Relaxed structures: CsRbLiSb

In CsRbLiSb, every Rb atom was replaced by Na or K. Each began in the structure of CsRbLiSb, and the atoms and the lattice relaxed within its symmetry.

CsRbLiSb (P21/m), relaxed in PBEsol (VASP):
{"group": "P2_1/m", "cell": {"a": 6.816, "b": 6.485, "c": 7.442, "beta": 104.52}, "sites": [["Cs", "2e", 0.4534, 0.75, 0.8099], ["Li", "2a", 0, 0, 0], ["Rb", "2e", 0.203, 0.25, 0.5179], ["Sb", "2e", 0.2284, 0.75, 0.2551]]}

CsRbLiSb (P21/m), relaxed in mBEEF (VASP):
{"group": "P2_1/m", "cell": {"a": 6.845, "b": 6.606, "c": 7.708, "beta": 105.22}, "sites": [["Cs", "2e", 0.4482, 0.75, 0.8124], ["Li", "2a", 0, 0, 0], ["Rb", "2e", 0.2084, 0.25, 0.5134], ["Sb", "2e", 0.2128, 0.75, 0.2482]]}

CsRbLiSb (P21/m), relaxed in AM05 (SIESTA):
{"group": "P2_1/m", "cell": {"a": 6.901, "b": 6.585, "c": 7.475, "beta": 104.3}, "sites": [["Cs", "2e", 0.455, 0.75, 0.8121], ["Li", "2a", 0, 0, 0], ["Rb", "2e", 0.1994, 0.25, 0.5176], ["Sb", "2e", 0.2307, 0.75, 0.2562]]}

CsKLiSb (P21/m), relaxed in PBEsol (VASP):
{"group": "P2_1/m", "cell": {"a": 6.503, "b": 6.304, "c": 7.58, "beta": 104.61}, "sites": [["Cs", "2e", 0.4368, 0.75, 0.8096], ["K", "2e", 0.2109, 0.25, 0.5115], ["Li", "2a", 0, 0, 0], ["Sb", "2e", 0.216, 0.75, 0.2663]]}

CsKLiSb (P21/m), relaxed in mBEEF (VASP):
{"group": "P2_1/m", "cell": {"a": 6.416, "b": 6.31, "c": 8.006, "beta": 106.07}, "sites": [["Cs", "2e", 0.4219, 0.75, 0.8106], ["K", "2e", 0.2242, 0.25, 0.5053], ["Li", "2a", 0, 0, 0], ["Sb", "2e", 0.1889, 0.75, 0.2608]]}

CsKLiSb (P21/m), relaxed in AM05 (SIESTA):
{"group": "P2_1/m", "cell": {"a": 6.584, "b": 6.387, "c": 7.613, "beta": 104.43}, "sites": [["Cs", "2e", 0.4377, 0.75, 0.8107], ["K", "2e", 0.2078, 0.25, 0.5111], ["Li", "2a", 0, 0, 0], ["Sb", "2e", 0.2188, 0.75, 0.2677]]}

CsKLiSb (P21/m), held on the lattice of CsRbLiSb, relaxed in PBEsol (VASP):
{"group": "P2_1/m", "cell": {"a": 6.816, "b": 6.485, "c": 7.442, "beta": 104.52}, "sites": [["Cs", "2e", 0.4509, 0.75, 0.8084], ["K", "2e", 0.2002, 0.25, 0.514], ["Li", "2a", 0, 0, 0], ["Sb", "2e", 0.2216, 0.75, 0.2636]]}

CsKLiSb (P21/m), held on the lattice of CsRbLiSb, relaxed in mBEEF (VASP):
{"group": "P2_1/m", "cell": {"a": 6.844, "b": 6.605, "c": 7.71, "beta": 105.2}, "sites": [["Cs", "2e", 0.4437, 0.75, 0.8074], ["K", "2e", 0.2054, 0.25, 0.5095], ["Li", "2a", 0, 0, 0], ["Sb", "2e", 0.2051, 0.75, 0.2577]]}
